Relaxed structures from a DFT study of the asymmetric 48.2° grain boundary (5 -7 1)/(-1 -1 1) (Σ15) in CsCl-type NiAl

They can include metastable forms and reference structures, such as a clean host or a free molecule. Learned potentials proposed many of the starting structures, and made any amorphous part.

A form of the boundary (90 Al and 90 Ni atoms), relaxed in r2SCAN:
180
Lattice="7.0148 0 -0.0004 3.5074 10.1249 0.0019 -3.4876 -4.206 30.409" pbc="T T T"
Ni 3.507 0 0
Al 9.367 9.306 0.118
Ni 4.729 8.485 0.206
Al 7.055 7.696 0.441
Ni 2.367 6.861 0.523
Al 4.697 6.066 0.773
Ni 7.022 5.252 1.034
Al 2.356 4.479 1.192
Ni 4.656 3.665 1.401
Al 6.959 2.835 1.597
Ni 2.295 2.074 1.742
Al 4.641 1.253 1.932
Ni 6.946 0.396 2.003
Al 5.841 9.735 2.08
Al 3.528 8.075 2.317
Ni 8.243 8.987 2.305
Ni 5.866 7.268 2.562
Al 8.25 6.502 2.702
Ni 3.582 5.684 2.98
Al 5.862 4.854 3.202
Ni 8.171 4.049 3.363
Al 3.523 3.279 3.565
Al 1.011 1.555 3.808
Ni 5.785 2.454 3.926
Ni 3.397 0.83 4.027
Ni 4.623 9.251 4.068
Al 6.991 8.556 4.28
Al 5.786 -0.006 4.403
Ni 2.454 7.652 4.432
Ni 7.147 6.172 4.767
Al 4.842 7 4.85
Al 2.372 5.231 5.121
Ni 4.799 4.611 5.404
Ni 2.14 2.658 5.453
Al 7.089 3.85 5.747
Al 2.03 0.191 6.048
Al 4.418 2.124 6.008
Ni 6.843 1.409 6.199
Ni 3.476 8.974 6.329
Al 8.243 7.76 6.426
Ni 3.483 6.587 6.672
Ni 6.359 5.999 7.079
Ni 3.089 4.08 7.192
Al 5.265 0.011 7.636
Al 1.69 2.174 7.745
Al 5.252 8.001 7.702
Al 5.322 3.995 7.833
Al 1.66 5.813 7.958
Ni 0.664 0.023 8.408
Ni 4.063 1.989 8.551
Ni 7.513 7.987 8.663
Ni 7.544 3.976 8.766
Ni 4.144 5.914 8.803
Al 2.915 8.038 9.148
Al 2.903 -0.056 9.285
Al 6.397 1.918 9.337
Al 6.43 6.002 9.54
Al 2.916 3.959 9.56
Ni 5.203 -0.101 10.101
Ni 1.705 1.914 10.17
Ni 5.215 8.046 10.184
Ni 5.281 3.934 10.303
Ni 1.787 6.043 10.345
Al 0.535 -0.079 10.953
Al 4.066 1.921 11.048
Al 7.573 8.038 11.088
Al 7.621 3.975 11.157
Al 4.125 5.998 11.17
Ni 2.864 -0.072 11.829
Ni 6.408 1.938 11.843
Ni 2.93 8.045 11.789
Ni 2.948 3.975 11.977
Ni 6.466 5.99 12.002
Al 5.23 -0.087 12.649
Al 1.736 1.946 12.687
Al 5.252 8.029 12.705
Al 5.286 3.961 12.767
Al 1.795 6.018 12.788
Ni 0.554 -0.074 13.464
Ni 4.076 1.941 13.53
Ni 0.619 3.98 13.617
Ni 4.152 5.998 13.633
Ni 7.592 8.025 13.575
Al 2.896 -0.076 14.317
Al 6.419 1.939 14.332
Al 2.931 8.031 14.341
Al 2.952 3.978 14.417
Al 6.472 6.002 14.45
Ni 5.23 -0.087 15.143
Ni 1.763 -2.1 15.205
Ni 1.734 1.958 15.17
Ni 5.298 3.967 15.24
Ni 1.803 6.013 15.266
Al 0.561 -0.077 15.96
Al 4.081 1.947 15.992
Al 4.102 -2.106 16.068
Al 0.614 3.986 16.078
Al 4.137 6.001 16.092
Ni -0.559 -2.099 16.834
Ni 2.881 -0.073 16.776
Ni 6.414 1.945 16.793
Ni 2.957 3.984 16.879
Ni 6.479 5.999 16.946
Al 5.238 -0.093 17.622
Al 1.747 1.964 17.643
Al 1.781 -2.103 17.704
Al 5.297 3.979 17.723
Al 1.803 6.012 17.761
Ni 0.567 -0.065 18.408
Ni 4.085 1.95 18.433
Ni 4.102 -2.12 18.621
Ni 0.625 3.988 18.567
Ni 4.169 5.997 18.581
Al 2.907 -0.072 19.239
Al -0.54 -2.113 19.321
Al -0.588 1.95 19.252
Al 2.967 4.004 19.362
Al 6.498 6.004 19.456
Ni 5.246 -0.118 20.065
Ni 1.752 1.991 20.107
Ni 1.818 -2.121 20.226
Ni 5.328 4.011 20.239
Ni 1.83 6.026 20.309
Al 4.117 1.966 20.849
Al 0.603 -0.076 20.87
Al 0.636 4.007 21.072
Al 4.129 5.982 21.124
Al 4.118 -2.113 21.262
Ni 2.889 0.012 21.607
Ni -0.511 1.949 21.644
Ni -0.48 -2.062 21.747
Ni 2.97 3.936 21.859
Ni 6.369 5.902 22.002
Al 5.373 0.112 22.452
Al 1.711 1.931 22.577
Al 1.781 -2.076 22.708
Al 5.343 3.751 22.665
Al 1.768 5.914 22.774
Ni 3.944 1.845 23.217
Ni 0.674 -0.074 23.33
Ni 3.55 -0.662 23.737
Al -1.211 -1.835 23.984
Ni 3.557 -3.049 24.081
Ni 0.19 4.517 24.21
Al 2.615 3.802 24.402
Al 5.003 5.734 24.362
Al -0.056 2.075 24.663
Ni 2.234 1.314 25.005
Ni 4.893 3.267 24.957
Al 4.661 0.695 25.289
Al 2.191 -1.075 25.56
Ni -0.114 -0.247 25.643
Ni 4.579 -1.727 25.978
Al 1.246 5.931 26.006
Al 0.042 -2.631 26.13
Ni 2.409 -3.325 26.342
Ni 3.636 5.095 26.382
Ni 1.248 3.471 26.483
Al 6.022 4.37 26.601
Al 3.51 2.646 26.845
Ni -1.138 1.877 27.046
Al 1.171 1.071 27.207
Ni 3.45 0.241 27.429
Al -1.218 -0.577 27.708
Ni 1.167 -1.343 27.848
Ni -1.21 -3.062 28.104
Al 3.505 -2.149 28.092
Al 1.191 -3.81 28.33
Ni 0.087 5.529 28.406
Al 2.392 4.672 28.478
Ni 4.738 3.851 28.668
Al 0.074 3.09 28.813
Ni 2.377 2.26 29.009
Al 4.677 1.446 29.218
Ni 0.011 0.673 29.376
Al 2.336 -0.14 29.637
Ni 4.666 -0.936 29.887
Al -0.022 -1.771 29.968
Ni 2.304 -2.56 30.203
Al -2.334 -3.381 30.292

A form of the boundary (91 Al and 91 Ni atoms), relaxed in r2SCAN:
182
Lattice="7.0148 0 0.0016 3.5074 10.1249 0.0073 2.3135 -3.7584 30.7814" pbc="T T T"
Al 7.607 4.265 0.19
Ni 2.921 3.435 0.417
Al 5.251 2.641 0.547
Ni 7.588 1.83 0.744
Al 2.908 1.006 0.868
Ni 5.245 0.218 1
Al 4.088 9.506 1.12
Ni 6.465 8.689 1.269
Al 8.79 7.893 1.425
Ni 4.1 7.061 1.577
Al 6.454 6.274 1.779
Ni 8.798 5.44 1.994
Al 4.108 4.673 2.193
Ni 6.427 3.885 2.348
Al 1.719 3.033 2.56
Ni 4.071 2.263 2.705
Al 6.42 1.451 2.871
Ni 1.694 0.579 2.97
Al 4.1 -0.214 3.158
Ni 9.961 9.133 3.24
Al 5.262 8.277 3.377
Ni 7.618 7.467 3.526
Al 2.958 6.72 3.731
Ni 5.346 5.9 4
Al 7.634 5.048 4.165
Ni 2.926 4.225 4.36
Al 5.309 3.498 4.532
Al 2.787 1.765 4.769
Ni 5.185 1.136 4.929
Ni 7.572 2.649 4.888
Ni 2.738 -0.591 5.146
Al 7.378 0.147 5.247
Ni 8.692 8.816 5.29
Ni 4.184 7.795 5.524
Ni 8.942 6.266 5.763
Al 6.766 7.264 5.813
Al 4.157 5.401 6.129
Ni 3.949 2.814 6.441
Ni 6.601 4.795 6.383
Al 8.878 3.976 6.793
Al 4.117 0.299 6.967
Ni 1.694 1.37 7.012
Al 6.268 2.337 6.989
Al 9.536 8.118 7.295
Al 5.196 9.066 7.294
Ni 5.451 6.714 7.626
Ni 8.127 6.186 8.077
Ni 4.792 4.278 8.193
Al 6.934 0.266 8.702
Al 3.396 2.31 8.693
Al 7.032 4.236 8.843
Al 3.469 6.162 8.86
Al 7.058 8.143 8.852
Ni 2.38 0.161 9.355
Ni 5.772 2.219 9.557
Ni 9.331 4.237 9.665
Ni 9.338 8.213 9.682
Ni 5.88 6.132 9.846
Al 4.63 0.157 10.314
Al 8.147 2.162 10.324
Al 4.684 8.261 10.299
Al 8.197 6.218 10.541
Al 4.645 4.19 10.556
Ni 6.949 0.154 11.136
Ni 3.451 2.146 11.139
Ni 7.023 4.162 11.306
Ni 3.535 6.266 11.327
Ni 6.989 8.27 11.257
Al 2.284 0.154 11.973
Al 5.796 2.163 12.057
Al 9.361 4.2 12.122
Al 9.336 8.267 12.11
Al 5.87 6.224 12.198
Ni 4.611 0.156 12.848
Ni 8.149 2.171 12.824
Ni 4.676 8.272 12.872
Ni 4.67 4.21 12.997
Ni 8.219 6.22 13.006
Al 6.971 0.161 13.66
Al 3.466 2.173 13.685
Al 7.002 8.256 13.737
Al 7.024 4.191 13.77
Al 10.55 6.244 13.799
Ni 2.288 0.152 14.496
Ni 5.795 2.18 14.545
Ni 9.376 4.209 14.607
Ni 9.35 8.261 14.578
Ni 5.882 6.227 14.653
Al 4.63 0.155 15.329
Al 8.154 2.177 15.331
Al 1.16 -1.869 15.392
Al 4.689 4.209 15.452
Al 8.213 6.231 15.454
Ni 6.961 0.159 16.13
Ni 3.492 -1.875 16.205
Ni 3.467 2.178 16.176
Ni 7.048 4.206 16.239
Ni 10.555 6.235 16.287
Al 5.841 -1.87 17.047
Al 2.293 0.142 16.984
Al 5.819 2.195 17.014
Al 9.377 4.214 17.099
Al 5.871 6.226 17.123
Ni 4.624 0.166 17.777
Ni 8.173 2.176 17.786
Ni 8.167 -1.886 17.911
Ni 8.232 6.23 17.935
Ni 4.694 4.215 17.96
Al 6.973 0.162 18.585
Al 3.507 -1.881 18.674
Al 3.482 2.186 18.661
Al 7.047 4.224 18.726
Al 10.559 6.232 18.811
Ni 5.854 -1.883 19.526
Ni 9.308 0.121 19.457
Ni 5.82 2.224 19.477
Ni 9.392 4.24 19.644
Ni 5.894 6.233 19.647
Al 4.646 0.168 20.243
Al 8.198 2.196 20.227
Al 8.159 -1.875 20.484
Al 4.696 4.224 20.459
Al 8.213 6.229 20.469
Ni 6.963 0.255 20.937
Ni 3.504 -1.827 21.102
Ni 3.512 2.149 21.118
Ni 7.071 4.167 21.227
Ni 10.463 6.225 21.428
Al 5.785 -1.757 21.931
Al 9.373 0.225 21.923
Al 5.811 2.15 21.94
Al 9.447 4.077 22.09
Al 5.909 6.12 22.081
Ni 8.051 2.108 22.59
Ni 4.716 0.201 22.707
Ni 7.392 -0.328 23.158
Al 7.647 -2.68 23.49
Al 3.307 -1.732 23.488
Al 6.575 4.049 23.795
Ni 11.149 5.016 23.771
Al 8.725 6.087 23.817
Al 3.965 2.41 23.99
Ni 8.894 3.573 24.343
Ni 6.242 1.591 24.401
Al 8.686 0.985 24.654
Al 6.077 -0.878 24.97
Ni 3.901 0.12 25.021
Ni 8.659 -1.409 25.26
Ni 4.151 -2.43 25.493
Al 5.464 6.239 25.537
Ni 10.105 6.977 25.637
Ni 5.271 3.737 25.896
Ni 7.658 5.25 25.854
Al 10.056 4.621 26.014
Al 7.534 2.888 26.252
Ni 9.917 2.161 26.423
Al 5.208 1.339 26.618
Ni 7.497 0.486 26.783
Al 9.885 -0.334 27.053
Ni 5.225 -1.081 27.257
Al 7.581 -1.891 27.407
Ni 2.881 -2.746 27.543
Al 8.743 6.6 27.625
Ni 11.149 5.807 27.813
Al 6.423 4.935 27.913
Ni 8.772 4.123 28.078
Al 11.124 3.353 28.223
Ni 6.416 2.501 28.435
Al 8.735 1.713 28.59
Ni 4.044 0.946 28.789
Al 6.389 0.112 29.005
Ni 8.743 -0.675 29.207
Al 4.053 -1.507 29.358
Ni 6.377 -2.303 29.515
Al 8.755 -3.12 29.663
Ni 7.598 6.168 29.784
Al 9.935 5.38 29.916
Ni 5.255 4.557 30.039
Al 7.592 3.746 30.236
Ni 9.922 2.951 30.366
Al 5.236 2.121 30.593
Ni 7.575 1.304 30.781

A form of the boundary (91 Al and 91 Ni atoms), relaxed in r2SCAN:
182
Lattice="7.0148 0 -0.0071 3.5074 10.1249 0.0024 3.1968 -1.6986 30.7022" pbc="T T T"
Al 3.507 0 0
Ni 9.348 9.306 0.15
Al 4.675 8.499 0.304
Ni 7.012 7.691 0.476
Al 9.345 6.87 0.639
Ni 4.671 6.071 0.8
Al 7.016 5.261 1
Ni 2.347 4.447 1.189
Al 4.68 3.652 1.35
Ni 7.017 2.83 1.53
Al 2.343 2.031 1.668
Ni 4.688 1.218 1.827
Al 7.008 0.393 1.97
Ni 5.86 9.702 2.121
Al 8.196 8.909 2.298
Ni 3.515 8.073 2.425
Al 5.854 7.283 2.623
Ni 8.178 6.462 2.813
Al 3.504 5.675 2.993
Ni 5.833 4.889 3.183
Al 8.144 4.055 3.357
Ni 3.483 3.282 3.512
Al 5.831 2.473 3.692
Ni 1.133 1.607 3.774
Al 3.496 0.829 3.933
Ni 5.844 0.05 4.137
Al 4.677 9.316 4.229
Ni 7.021 8.524 4.432
Al 9.371 7.691 4.55
Ni 4.723 6.912 4.789
Al 7.024 6.076 5.015
Ni 9.316 5.248 5.173
Al 4.687 4.49 5.337
Al 2.216 2.798 5.584
Ni 6.978 3.691 5.7
Ni 4.57 2.058 5.791
Ni 2.284 0.417 6.022
Al 6.919 1.246 5.992
Al 8.186 9.744 6.223
Ni 10.58 8.853 6.291
Ni 8.311 7.332 6.64
Al 6.004 8.155 6.633
Al 3.517 6.451 6.905
Ni 5.874 5.744 7.205
Ni 3.36 3.852 7.27
Al 8.231 5.026 7.621
Ni 8.124 2.436 7.801
Al 5.683 3.325 7.777
Al 3.503 1.412 7.986
Al 7.999 0.012 8.093
Ni 9.177 9.266 8.299
Ni 4.672 7.815 8.469
Ni 7.304 7.185 8.844
Ni 4.031 5.37 9.011
Al 6.167 1.223 9.475
Al 2.636 3.414 9.521
Al 9.632 7.247 9.543
Al 6.42 9.205 9.589
Al 6.282 5.252 9.651
Ni 1.674 1.22 10.141
Ni 5.018 3.224 10.291
Ni 8.58 5.308 10.476
Ni 5.146 7.166 10.644
Ni 8.568 9.247 10.602
Al 10.963 9.286 10.981
Al 3.891 1.194 11.14
Al 7.39 3.19 11.099
Al 3.906 5.228 11.345
Al 7.442 7.257 11.342
Ni 6.22 1.177 11.928
Ni 2.704 3.193 11.942
Ni 6.224 9.303 12.04
Ni 6.281 5.2 12.119
Ni 9.821 7.298 12.09
Al 8.554 1.195 12.739
Al 5.05 3.185 12.827
Al 8.618 5.242 12.92
Al 8.581 9.288 12.933
Al 5.129 7.254 12.998
Ni 7.388 3.206 13.606
Ni 10.96 9.314 13.6
Ni 3.849 1.177 13.663
Ni 3.936 5.233 13.772
Ni 7.466 7.244 13.827
Al 6.221 1.187 14.436
Al 9.733 3.21 14.466
Al 6.28 5.22 14.588
Al 9.814 7.275 14.572
Al 6.247 9.278 14.557
Ni 8.548 1.197 15.238
Ni 5.046 3.195 15.314
Ni 5.09 -0.84 15.353
Ni 8.642 5.249 15.392
Ni 5.14 7.247 15.468
Al 7.441 -0.833 16.15
Al 3.874 1.17 16.134
Al 7.408 3.224 16.119
Al 3.955 5.234 16.24
Al 7.466 7.258 16.27
Ni 6.222 1.2 16.88
Ni 9.752 3.212 16.934
Ni 9.838 7.267 17.043
Ni 2.728 -0.869 17.106
Ni 6.3 5.238 17.1
Al 8.559 1.191 17.708
Al 5.107 -0.843 17.773
Al 5.07 3.202 17.786
Al 8.638 5.259 17.88
Al 5.134 7.249 17.968
Ni 3.866 1.146 18.617
Ni 7.406 3.245 18.587
Ni 7.464 -0.859 18.666
Ni 10.984 5.252 18.765
Ni 7.468 7.268 18.779
Al 6.246 1.188 19.364
Al 9.782 3.217 19.362
Al 6.297 5.254 19.608
Al 9.797 7.25 19.567
Al 2.725 -0.842 19.726
Ni 5.12 -0.802 20.104
Ni 8.542 1.278 20.062
Ni 5.108 3.137 20.231
Ni 8.67 5.22 20.416
Ni 12.013 7.224 20.565
Al 7.268 -0.76 21.117
Al 7.406 3.192 21.056
Al 4.056 1.197 21.163
Al 11.052 5.031 21.185
Al 7.521 7.222 21.231
Ni 9.657 3.074 21.695
Ni 6.384 1.26 21.862
Ni 9.016 0.629 22.237
Ni 4.511 -0.821 22.407
Al 12.704 8.432 22.607
Al 10.184 7.033 22.72
Al 8.005 5.119 22.929
Ni 5.564 6.008 22.905
Al 5.457 3.419 23.085
Ni 10.328 4.592 23.436
Ni 7.814 2.7 23.501
Al 10.171 1.994 23.802
Al 7.683 0.29 24.073
Ni 5.377 1.112 24.066
Ni 3.108 -0.408 24.415
Al 5.502 -1.3 24.484
Al 6.769 7.199 24.714
Ni 11.404 8.027 24.685
Ni 9.117 6.387 24.915
Ni 6.71 4.753 25.006
Al 11.472 5.647 25.123
Al 9.001 3.954 25.369
Ni 4.372 3.196 25.533
Al 6.664 2.368 25.692
Ni 8.965 1.533 25.917
Al 4.317 0.754 26.156
Ni 6.667 -0.08 26.275
Al 9.011 -0.872 26.478
Ni 7.843 8.395 26.569
Al 10.192 7.616 26.774
Ni 12.555 6.837 26.933
Al 7.857 5.972 27.015
Ni 10.205 5.163 27.194
Al 5.544 4.39 27.35
Ni 7.855 3.555 27.523
Al 10.184 2.769 27.714
Ni 5.51 1.982 27.894
Al 7.834 1.161 28.083
Ni 10.173 0.372 28.281
Al 5.492 -0.464 28.409
Ni 7.828 -1.257 28.585
Al 6.68 8.051 28.736
Ni 9 7.226 28.88
Al 11.344 6.414 29.039
Ni 6.67 5.614 29.176
Al 9.008 4.792 29.356
Ni 11.341 3.998 29.518
Al 6.672 3.183 29.706
Ni 9.016 2.374 29.906
Al 4.342 1.575 30.067
Ni 6.676 0.754 30.23
Al 9.013 -0.055 30.402
Ni 4.339 -0.861 30.556
